Relaxed structures: Fm-3m YH2(111) on C2/c Ta2O5(100)

9 cells of YH2(111) on 4 of Ta2O5(100), with [1-10] along [001]; the film is strained by +1.5% and +0.1% in the plane and −0.1% along its normal. The learned potential PET-MAD placed the film on the substrate, for up to three pairs of terminations. DFT then relaxed up to 6 Å on each side of the interface, with the rest of the substrate held and the rest of the film rigid, and the same atoms of each slab alone.

The strained slab of Fm-3m YH2(111) alone (72 H and 36 Y atoms), relaxed in r2SCAN+rVV10:
108
Lattice="0 11.0218 0 -9.6756 -5.5109 0 0 0 24" pbc="T T F"
H -8.618 -2.803 6.681
H -5.393 -0.966 6.681
H -8.618 0.871 6.681
H -2.168 0.871 6.681
H -5.393 2.708 6.681
H -8.618 4.545 6.681
H -2.168 4.545 6.681
H -5.393 6.382 6.681
H -2.168 8.219 6.681
Y -7.54 -0.967 7.613
Y -4.315 0.87 7.613
Y -7.54 2.706 7.613
Y -1.09 2.707 7.613
Y -4.315 4.543 7.613
Y -7.54 6.38 7.613
Y -1.09 6.38 7.613
Y -4.315 8.217 7.613
Y -1.09 10.054 7.613
H -6.455 -2.803 8.217
H -3.229 -0.966 8.217
H -6.455 0.871 8.217
H -0.004 0.871 8.217
H -3.229 2.708 8.217
H -6.455 4.545 8.217
H -0.004 4.545 8.217
H -3.229 6.382 8.217
H -0.004 8.219 8.217
H -7.528 -0.961 9.774
H -4.303 0.876 9.774
H -7.528 2.713 9.774
H -1.078 2.713 9.774
H -4.303 4.55 9.774
H -7.528 6.387 9.774
H -1.078 6.387 9.774
H -4.303 8.224 9.774
H -1.078 10.061 9.774
Y -9.668 -4.633 10.5
Y -6.443 -2.796 10.5
Y -9.668 -0.959 10.5
Y -3.218 -0.959 10.5
Y -6.443 0.878 10.5
Y -9.668 2.715 10.5
Y -3.218 2.715 10.5
Y -6.443 4.552 10.5
Y -3.218 6.389 10.5
H -8.587 -2.799 11.262
H -5.362 -0.962 11.262
H -8.587 0.875 11.262
H -2.137 0.875 11.262
H -5.362 2.712 11.262
H -8.587 4.549 11.262
H -2.137 4.549 11.262
H -5.362 6.386 11.262
H -2.137 8.223 11.262
H -9.659 -4.624 12.748
H -6.434 -2.787 12.748
H -9.659 -0.95 12.748
H -3.209 -0.95 12.748
H -6.434 0.887 12.748
H -9.659 2.724 12.748
H -3.209 2.724 12.748
H -6.434 4.561 12.748
H -3.209 6.398 12.748
Y -8.578 -2.789 13.484
Y -5.353 -0.952 13.484
Y -8.578 0.885 13.484
Y -2.128 0.885 13.484
Y -5.353 2.722 13.484
Y -8.578 4.559 13.484
Y -2.128 4.559 13.484
Y -5.353 6.396 13.484
Y -2.128 8.233 13.484
H -7.493 -0.949 14.245
H -4.268 0.888 14.245
H -7.493 2.725 14.245
H -1.043 2.725 14.245
H -4.268 4.562 14.245
H -7.493 6.399 14.245
H -1.043 6.399 14.245
H -4.268 8.236 14.245
H -1.043 10.073 14.245
H -8.576 -2.785 15.777
H -5.351 -0.948 15.777
H -8.576 0.889 15.777
H -2.125 0.889 15.777
H -5.351 2.726 15.777
H -8.576 4.563 15.777
H -2.125 4.563 15.777
H -5.351 6.4 15.777
H -2.125 8.237 15.777
Y -7.489 -0.95 16.441
Y -4.264 0.887 16.441
Y -7.489 2.724 16.441
Y -1.038 2.724 16.441
Y -4.264 4.561 16.441
Y -7.489 6.398 16.441
Y -1.038 6.398 16.441
Y -4.264 8.235 16.441
Y -1.038 10.072 16.441
H -9.629 -4.617 17.363
H -6.404 -2.78 17.363
H -9.629 -0.943 17.363
H -3.179 -0.943 17.363
H -6.404 0.894 17.363
H -9.629 2.731 17.363
H -3.179 2.731 17.363
H -6.404 4.568 17.363
H -3.179 6.405 17.363
